Relaxed structures from a DFT study of W(NtBu)2(NMe2)2 adsorbed on bare cubic TaN(100), distorted

They can include metastable forms and reference structures, such as a clean host or a free molecule. Learned potentials proposed many of the starting structures, and made any amorphous part.

A slab (48 N and 48 Ta atoms), relaxed in rev-vdW-DF2 with the first 32 atoms held:
96
Lattice="12.4534 0 0 0 12.4534 0 0 0 29.1044" pbc="T T F"
N 0 0 5.018
N 3.113 0 5.018
N 6.226 0 5.018
N 9.339 0 5.018
Ta 1.557 1.557 5.018
Ta 4.67 1.557 5.018
Ta 7.783 1.557 5.018
Ta 10.897 1.557 5.018
N 0 3.113 5.018
N 3.113 3.113 5.018
N 6.226 3.113 5.018
N 9.339 3.113 5.018
Ta 1.557 4.67 5.018
Ta 4.67 4.67 5.018
Ta 7.783 4.67 5.018
Ta 10.897 4.67 5.018
N 0 6.226 5.018
N 3.113 6.226 5.018
N 6.226 6.226 5.018
N 9.339 6.226 5.018
Ta 1.557 7.783 5.018
Ta 4.67 7.783 5.018
Ta 7.783 7.783 5.018
Ta 10.897 7.783 5.018
N 0 9.339 5.018
N 3.113 9.339 5.018
N 6.226 9.339 5.018
N 9.339 9.339 5.018
Ta 1.557 10.897 5.018
Ta 4.67 10.897 5.018
Ta 7.783 10.897 5.018
Ta 10.897 10.897 5.018
Ta 0.123 0 7.249
Ta 2.941 0 7.172
Ta 9.186 -0.001 7.164
N 4.649 1.378 7.151
N 10.884 1.383 7.159
N 1.576 1.737 7.155
N 7.795 1.729 7.163
Ta 3.291 3.113 7.173
Ta 6.101 3.114 7.244
Ta 9.493 3.112 7.165
N 1.577 4.489 7.154
N 7.795 4.497 7.164
N 4.648 4.848 7.15
N 10.884 4.842 7.158
Ta 0.123 6.226 7.249
Ta 2.941 6.227 7.174
Ta 9.185 6.227 7.163
N 4.649 7.605 7.151
N 10.885 7.61 7.159
N 1.576 7.964 7.154
N 7.795 7.955 7.164
Ta 3.291 9.339 7.173
Ta 6.1 9.339 7.243
Ta 9.493 9.34 7.165
N 1.577 10.716 7.155
N 7.794 10.723 7.163
N 4.648 11.075 7.151
N 10.884 11.069 7.159
Ta 6.333 0 7.259
Ta 12.342 3.113 7.258
Ta 6.333 6.226 7.258
Ta 12.342 9.34 7.258
Ta 1.472 1.528 9.267
Ta 7.69 1.484 9.274
Ta 4.751 1.553 9.263
Ta 10.982 1.61 9.266
Ta 10.982 4.615 9.266
Ta 1.473 4.697 9.267
Ta 4.752 4.675 9.263
Ta 7.689 4.742 9.274
Ta 7.688 7.71 9.274
Ta 1.473 7.756 9.267
Ta 4.751 7.776 9.264
Ta 10.982 7.838 9.266
Ta 10.982 10.843 9.266
Ta 1.473 10.924 9.267
Ta 4.752 10.899 9.263
Ta 7.691 10.969 9.274
N 3.093 0 9.443
N 9.338 0 9.424
N 3.134 3.112 9.416
N 9.345 3.113 9.413
N 3.092 6.226 9.447
N 9.337 6.226 9.422
N 3.134 9.341 9.416
N 9.344 9.34 9.414
N 6.257 3.113 9.631
N 6.257 9.339 9.631
N 12.412 -0.001 9.67
N 0.044 3.113 9.707
N 12.413 6.227 9.667
N 0.044 9.34 9.707
N 6.186 -0.001 9.753
N 6.187 6.226 9.762
